Relaxed surfaces of VNiBe2 (Fm-3m)

Miller indices refer to the conventional cell with roughly a = 5.3 Å. A slab's termination, or an adsorbate's site, needn't be the most stable one. Unless it was free, the lattice is the bulk crystal's, which may come from another functional.

A (110) slab (12 Be, 6 Ni and 6 V atoms, net moment 7.1 μB), relaxed in PBEsol with the first 8 atoms held:
24
Lattice="3.793 0 0 0 5.3642 0 0 0 24.0426" pbc="T T F"
V 0 0 11.073
Be 1.897 1.341 11.073
Ni 0 2.682 11.073
Be 1.897 4.023 11.073
Ni 1.897 0 12.97
Be 0 1.341 12.97
V 1.897 2.682 12.97
Be 0 4.023 12.97
V 0 0 7.121
Be 1.897 1.398 7.254
Be 1.897 3.966 7.254
Ni 0 2.682 7.488
Be 0 1.225 9.142
Be 0 4.139 9.142
Ni 1.897 0 9.176
V 1.897 2.682 9.154
V 0 0 14.889
Be 1.897 1.457 14.9
Ni 0 2.682 14.866
Be 1.897 3.907 14.9
Ni 1.897 0 16.554
Be 0 1.284 16.788
Be 0 4.08 16.788
V 1.897 2.682 16.921

A (311) slab (28 Be, 14 Ni and 14 V atoms, net moment 5.5 μB), relaxed in PBEsol with the first 22 atoms held:
56
Lattice="6.5697 0 0 2.1899 7.2631 0 0 0 25.8815" pbc="T T F"
Be 5.475 2.311 10.919
Be 6.57 5.943 10.919
Ni 3.285 2.971 11.323
Ni 4.38 6.603 11.323
Be 0 0 11.728
Be 1.095 3.632 11.728
V 4.38 0.66 12.132
V 5.475 4.292 12.132
Be 2.19 1.321 12.536
Be 3.285 4.952 12.536
Ni 6.57 1.981 12.941
Ni 7.665 5.612 12.941
Be 4.38 2.641 13.345
Be 5.475 6.273 13.345
V 2.19 3.301 13.749
V 3.285 6.933 13.749
Be 5.475 0.33 14.154
Be 6.57 3.962 14.154
Ni 3.285 0.99 14.558
Ni 4.38 4.622 14.558
Be 1.095 1.651 14.962
Be 2.19 5.282 14.962
V 2.543 7.214 7.479
Be 4.492 0.73 7.892
Be 5.502 4.213 7.886
Ni 2.177 1.243 8.276
Ni 3.268 5.054 8.269
Be 1.535 3.469 8.399
Be 7.403 5.655 8.385
Be 6.173 2.119 8.533
V 5.202 6.355 8.729
V 3.842 2.826 8.904
Be 3.169 6.957 9.615
Ni 5.48 0.312 9.771
Ni 6.458 4.007 9.777
Be 3.363 0.897 10.169
Be 4.421 4.7 10.191
V 1.233 1.885 10.286
V 2.138 5.004 10.288
V 5.337 2.077 15.595
V 6.621 6.221 15.594
Be 3.207 3.065 15.712
Be 4.339 6.525 15.691
Ni 7.66 3.65 16.111
Ni 2.302 7.218 16.104
Be 5.591 4.267 16.266
V 2.728 1.136 16.977
V 3.558 4.869 17.153
Be 6.966 1.842 17.348
Be 5.035 0.492 17.483
Be 7.926 5.57 17.496
Ni 4.393 2.719 17.606
Ni 5.491 6.171 17.613
Be 2.078 3.232 17.989
Be 3.258 7.011 17.996
V 6.217 4.011 18.402

A (100) slab (8 Be, 4 Ni and 4 V atoms, net moment 5 μB), relaxed in PBEsol with the first 8 atoms held:
16
Lattice="3.793 0 0 0 3.793 0 0 0 23.9473" pbc="T T F"
Ni 0 0 9.962
V 1.897 1.897 9.962
Be 1.897 0 11.303
Be 0 1.897 11.303
V 0 0 12.644
Ni 1.897 1.897 12.644
Be 1.897 0 13.985
Be 0 1.897 13.985
V 0 0 7.158
Ni 1.897 1.897 7.536
Be 1.897 0 8.629
Be 0 1.897 8.629
V 1.897 1.897 15.292
Ni 0 0 15.376
Be 1.897 0 16.616
Be 0 1.897 16.616

A (111) slab (8 Be, 4 Ni and 4 V atoms, net moment 5.4 μB), relaxed in PBEsol with the first 6 atoms held:
16
Lattice="3.793 0 0 -1.8965 3.2849 0 0 0 26.1738" pbc="T T F"
Be 1.897 1.095 11.151
Ni 0 0 11.926
Be 0 2.19 12.7
V 1.897 1.095 13.474
Be 0 0 14.248
Ni 0 2.19 15.023
V 0 0 7.135
Be 0 2.19 8.186
Ni 1.897 1.095 8.754
Be 0 0 9.48
V 0 2.19 10.431
Be 1.897 1.095 15.705
V 0 0 16.669
Ni 1.897 1.095 17.901
Be 0 2.19 17.86
Be 0 0 18.846

A (210) slab (36 Be, 18 Ni and 18 V atoms, net moment 9.1 μB), relaxed in PBEsol with the first 28 atoms held:
72
Lattice="6.5697 0 0 -2.1899 9.7936 0 0 0 25.3552" pbc="T T F"
Be 0 1.469 10.878
Be 1.095 3.917 10.878
Be 2.19 6.366 10.878
Be 3.285 8.814 10.878
V 4.38 0.979 11.478
Ni 5.475 3.428 11.478
V 0 5.876 11.478
Ni 1.095 8.325 11.478
Be 2.19 0.49 12.078
Be 3.285 2.938 12.078
Be 4.38 5.386 12.078
Be -1.095 7.835 12.078
Ni 0 0 12.678
V 1.095 2.448 12.678
Ni 2.19 4.897 12.678
V 3.285 7.345 12.678
Be 5.475 1.959 13.277
Be 0 4.407 13.277
Be 1.095 6.856 13.277
Be 2.19 9.304 13.277
Ni 3.285 1.469 13.877
V 4.38 3.917 13.877
Ni -1.095 6.366 13.877
V 0 8.814 13.877
Be 1.095 0.979 14.477
Be 2.19 3.428 14.477
Be 3.285 5.876 14.477
Be 4.38 8.325 14.477
Be -0.038 4.229 7.436
Be 5.31 2.027 7.6
Be 0.543 0.55 7.78
Be 2.234 4.143 7.824
V -0.83 6.409 7.924
Ni 4.451 3.948 8.027
V 2.676 1.803 8.144
Ni -0.109 8.819 8.159
Be 3.387 5.993 8.415
Be 4.257 8.211 8.434
V 0.67 2.637 8.88
V 1.996 7.863 8.925
Ni 5.457 0.421 9.138
Ni 1.107 5.445 9.113
Be 4.653 2.402 9.635
Be 3.35 0.075 9.699
Be -0.932 4.714 9.661
Be -0.06 7.374 9.842
V 3.252 4.278 10.047
V -1.094 9.456 10.047
Ni 4.376 6.832 10.314
Ni 2.278 1.937 10.529
Ni -0.088 2.96 14.826
Ni 2.193 7.859 15.041
V 5.507 0.619 15.308
V 1.094 5.235 15.308
Be 0.06 7.316 15.513
Be 3.122 0.183 15.694
Be 4.106 2.495 15.721
Be 5.41 4.822 15.656
Ni 3.303 4.476 16.217
Ni -1.107 9.245 16.243
V 4.573 6.828 16.43
V 1.52 2.26 16.475
Be 2.312 6.48 16.921
Be 3.183 8.697 16.94
V -0.486 3.094 17.211
Ni 0.109 5.871 17.196
Ni 4.308 0.949 17.328
V 0.83 8.281 17.431
Be -0.044 0.754 17.531
Be 1.647 4.347 17.575
Be 3.449 2.87 17.755
Be 2.228 0.667 17.919

A (331) slab (36 Be, 18 Ni and 18 V atoms, net moment 4.1 μB), relaxed in PBEsol with the first 26 atoms held:
72
Lattice="7.5861 0 0 1.8965 8.2667 0 0 0 25.6356" pbc="T T F"
Be 1.897 4.786 10.972
Be 5.69 4.786 10.972
Ni 3.793 3.481 11.28
Ni 7.586 3.481 11.28
Be 1.897 2.175 11.587
Be 5.69 2.175 11.587
V 3.793 0.87 11.895
V 7.586 0.87 11.895
Be 3.793 7.832 12.202
Be 7.586 7.832 12.202
Ni 1.897 6.526 12.51
Ni 5.69 6.526 12.51
Be 3.793 5.221 12.818
Be 7.586 5.221 12.818
V 1.897 3.916 13.125
V 5.69 3.916 13.125
Be 3.793 2.611 13.433
Be 7.586 2.611 13.433
Ni 1.897 1.305 13.741
Ni 5.69 1.305 13.741
Be 0 0 14.048
Be 3.793 0 14.048
V 3.793 6.961 14.356
V 7.586 6.961 14.356
Be 1.897 5.656 14.664
Be 5.69 5.656 14.664
Be 5.481 4.161 7.497
Ni 7.428 2.484 7.805
Ni 3.917 2.573 7.839
Be 3.786 5.808 7.822
Be 1.905 1.507 7.889
Be 5.569 1.013 8.064
V 2.604 7.812 8.138
V 4.986 7.843 8.179
Be 7.521 4.69 8.386
Be 7.574 7.06 8.507
Ni 5.699 5.697 8.945
Ni 1.871 5.632 8.972
Be 3.909 4.251 9.202
V 1.708 3.275 9.252
V 5.929 2.989 9.394
Be 7.673 1.422 9.639
Be 3.758 1.698 9.71
Ni 5.673 0.43 10.153
Ni 1.939 0.473 10.168
V 3.773 6.264 10.34
Be 1.785 7.471 10.348
Be 5.794 7.438 10.385
V 7.596 5.96 10.532
Ni 3.778 4.349 14.749
Ni 7.574 4.415 14.88
Be 1.712 3.12 15.229
Be 5.874 3.061 15.204
Be 5.552 0.46 15.834
V 3.775 2.129 15.78
Be 2.075 0.417 15.905
V 7.605 1.564 15.968
Ni 5.755 7.408 16.035
Ni 1.877 7.303 16.086
Be 7.524 5.992 16.567
Be 3.862 6.574 16.703
V 5.06 4.611 16.86
V 2.579 4.655 16.888
Be 7.571 3.733 16.956
Ni 5.673 2.229 17.23
Ni 1.883 2.257 17.258
Be 3.791 0.749 17.655
V 6.455 0.038 17.977
Be 3.796 2.974 18.036
Be 5.708 6.785 17.985
V 1.044 0.096 18.071
Be 7.533 2.081 18.338

A (211) slab (20 Be, 10 Ni and 10 V atoms, net moment 8.3 μB), relaxed in PBEsol with the first 16 atoms held:
40
Lattice="3.793 0 0 0 9.291 0 0 0 24.4146" pbc="T T F"
Be 0 0.774 10.565
V 0 3.097 10.565
Be 0 5.42 10.565
Ni 0 7.743 10.565
V 1.897 0 11.66
Be 1.897 2.323 11.66
Ni 1.897 4.646 11.66
Be 1.897 6.968 11.66
Ni 0 1.549 12.755
Be 0 3.871 12.755
V 0 6.194 12.755
Be 0 8.517 12.755
Be 1.897 0.774 13.85
V 1.897 3.097 13.85
Be 1.897 5.42 13.85
Ni 1.897 7.743 13.85
V 1.897 3.066 7.348
Be 1.897 5.412 7.361
Be 1.897 0.74 7.561
Ni 1.897 7.74 7.587
Be 0 6.506 7.818
Ni 0 4.412 8.334
V 0 8.913 8.252
Be 0 2.019 8.381
V 1.897 6.372 9.398
Be 1.897 3.976 9.489
Ni 1.897 1.602 9.563
Be 1.897 8.688 9.57
Be 0 6.797 14.845
Be 0 2.218 14.926
Ni 0 4.592 14.852
V 0 9.113 15.017
Be 1.897 4.175 16.033
Ni 1.897 1.782 16.08
V 1.897 6.572 16.163
Be 1.897 8.979 16.597
Ni 0 7.745 16.827
Be 0 5.454 16.853
Be 0 0.782 17.054
V 0 3.128 17.067
